Relaxed structures: P6222 TaGe2(10-10) on Fm-3m Pd(110)

1 cell of TaGe2(10-10) on 3 of Pd(110), with [1-210] along [1-1-2]; the film is strained by +0.3% and −3.5% in the plane and +0.8% along its normal. The learned potential PET-MAD placed the film on the substrate, for up to three pairs of terminations. DFT then relaxed up to 6 Å on each side of the interface, with the rest of the substrate held and the rest of the film rigid, and the same atoms of each slab alone.

The interface (18 Ge, 27 Pd and 9 Ta atoms), relaxed in r2SCAN+rVV10:
54
Lattice="2.7557 3.8972 0 -5.5115 3.8972 0 0 0 38.4" pbc="T T F"
Pd -5.504 3.897 7.177
Pd -2.748 3.897 7.177
Pd 0.008 3.897 7.177
Pd -1.371 1.949 8.446
Pd -4.127 5.847 8.446
Pd -1.371 5.847 8.446
Pd -5.505 3.899 9.858
Pd -2.749 3.899 9.858
Pd 0.006 3.899 9.858
Pd -1.377 1.95 11.231
Pd 1.379 1.949 11.231
Pd -1.377 5.847 11.231
Pd 0 0 12.579
Pd -2.756 3.897 12.579
Pd 0 3.897 12.579
Pd -1.374 1.949 13.943
Pd -4.135 5.831 13.979
Pd -1.37 5.862 13.978
Pd 0.008 3.899 15.297
Pd -2.74 3.926 15.359
Pd -2.759 7.766 15.361
Pd -1.368 1.952 16.685
Pd -4.144 5.794 16.764
Pd -1.351 5.896 16.759
Pd 0.013 3.903 17.991
Pd -2.664 4.002 18.198
Pd -2.821 7.683 18.201
Ta -1.353 1.951 19.27
Ge -4.226 5.546 19.512
Ge -1.241 6.145 19.51
Ge 0.025 3.899 20.551
Ta -2.524 4.237 21.213
Ta -2.939 7.465 21.215
Ge -1.354 1.953 22.023
Ge -4.346 5.517 22.643
Ge -1.116 6.184 22.641
Ta 0.025 3.902 23.442
Ge -2.53 4.218 24.081
Ge -2.933 7.482 24.081
Ge -1.352 1.953 24.791
Ta -1.137 6.185 25.549
Ta -4.325 5.516 25.552
Ge 0.026 3.904 26.348
Ge -2.5 4.249 27.015
Ge -2.959 7.457 27.017
Ta -1.355 1.955 27.661
Ge 1.173 1.689 28.447
Ge -1.123 6.119 28.446
Ge 0.026 3.903 29.293
Ta -2.541 4.166 29.805
Ta -2.923 7.536 29.804
Ge -1.35 1.953 30.623
Ge 1.235 1.881 31.305
Ge -1.181 5.929 31.306

The strained slab of P6222 TaGe2(10-10) alone (18 Ge and 9 Ta atoms), relaxed in r2SCAN+rVV10:
27
Lattice="2.7557 3.8972 0 -5.5115 3.8972 0 0 0 25.6" pbc="T T F"
Ta -1.351 1.962 6.853
Ge -4.351 5.275 6.972
Ge -1.105 6.439 6.972
Ge 0.029 3.909 7.835
Ta -2.491 4.252 8.663
Ta -2.961 7.46 8.664
Ge -1.348 1.959 9.474
Ge 1.144 1.619 10.037
Ge -1.085 6.196 10.036
Ta 0.028 3.908 10.833
Ge -2.526 4.231 11.497
Ge -2.928 7.481 11.497
Ge -1.347 1.959 12.214
Ta -4.32 5.521 12.974
Ta -1.132 6.19 12.972
Ge 0.031 3.909 13.771
Ge -2.495 4.254 14.438
Ge -2.954 7.462 14.439
Ta -1.35 1.96 15.084
Ge 1.178 1.694 15.869
Ge -1.118 6.124 15.869
Ge 0.03 3.908 16.715
Ta -2.536 4.171 17.227
Ta -2.918 7.541 17.227
Ge -1.345 1.958 18.046
Ge 1.24 1.886 18.728
Ge -1.177 5.934 18.729

The interface (18 Ge, 27 Pd and 9 Ta atoms), relaxed in r2SCAN+rVV10:
54
Lattice="2.7557 3.8972 0 -5.5115 3.8972 0 0 0 38.4" pbc="T T F"
Pd -5.504 3.897 7.204
Pd -2.748 3.897 7.204
Pd 0.008 3.897 7.204
Pd -1.371 1.949 8.473
Pd -4.127 5.847 8.473
Pd -1.371 5.847 8.473
Pd -5.505 3.899 9.886
Pd -2.749 3.899 9.886
Pd 0.006 3.899 9.886
Pd -1.377 1.95 11.258
Pd 1.379 1.949 11.258
Pd -1.377 5.847 11.258
Pd 0 0 12.606
Pd -2.756 3.897 12.606
Pd 0 3.897 12.606
Pd -1.374 1.957 13.984
Pd -4.126 5.834 13.984
Pd -1.372 5.856 14.025
Pd 0.011 3.901 15.337
Pd -2.73 3.906 15.415
Pd -2.752 7.786 15.365
Pd -1.386 1.961 16.713
Pd -4.098 5.788 16.721
Pd -1.364 5.892 16.84
Pd -0.063 3.903 18.03
Pd -5.497 3.906 18.179
Pd -2.702 4.126 18.795
Ge -1.63 1.901 19.156
Ge 1.249 2.2 19.154
Ge -1.494 6.203 19.777
Ta -0.361 3.95 20.84
Ta -0.013 0.682 20.926
Ge -2.922 4.246 21.518
Ge -1.796 2.035 22.247
Ge 1.418 2.584 22.213
Ta -1.563 6.21 22.954
Ge 0.052 0.707 23.684
Ge -0.409 3.911 23.664
Ge -2.937 4.266 24.359
Ta -1.779 1.98 25.135
Ta 1.409 2.649 25.138
Ge -1.56 6.212 25.895
Ge 0.02 0.687 26.596
Ge -0.386 3.945 26.595
Ta -2.939 4.263 27.276
Ge -1.813 1.996 28.045
Ge 1.45 2.635 28.044
Ge -1.561 6.213 28.606
Ta 0.029 0.703 29.411
Ta -0.394 3.923 29.41
Ge -2.933 4.267 30.294
Ge -1.782 1.765 31.089
Ge 1.405 2.887 31.1
Ta -1.566 6.223 31.242

The strained slab of P6222 TaGe2(10-10) alone (18 Ge and 9 Ta atoms), relaxed in r2SCAN+rVV10:
27
Lattice="2.7557 3.8972 0 -5.5115 3.8972 0 0 0 25.6" pbc="T T F"
Ge -1.725 2.232 6.821
Ge 1.397 2.43 6.821
Ge -1.542 6.228 7.475
Ta 0 0.646 8.331
Ta -0.328 4.016 8.332
Ge -2.92 4.28 8.912
Ge -1.772 2.069 9.688
Ge 1.444 2.593 9.688
Ta -1.541 6.228 10.506
Ge 0.065 0.727 11.141
Ge -0.391 3.935 11.14
Ge -2.919 4.28 11.84
Ta -1.758 1.997 12.622
Ta 1.43 2.665 12.624
Ge -1.539 6.229 13.381
Ge 0.04 0.703 14.082
Ge -0.365 3.962 14.082
Ta -2.918 4.28 14.763
Ge -1.793 2.013 15.532
Ge 1.471 2.652 15.53
Ge -1.54 6.23 16.093
Ta 0.05 0.72 16.898
Ta -0.374 3.939 16.897
Ge -2.913 4.284 17.781
Ge -1.762 1.781 18.576
Ge 1.426 2.904 18.587
Ta -1.545 6.239 18.729
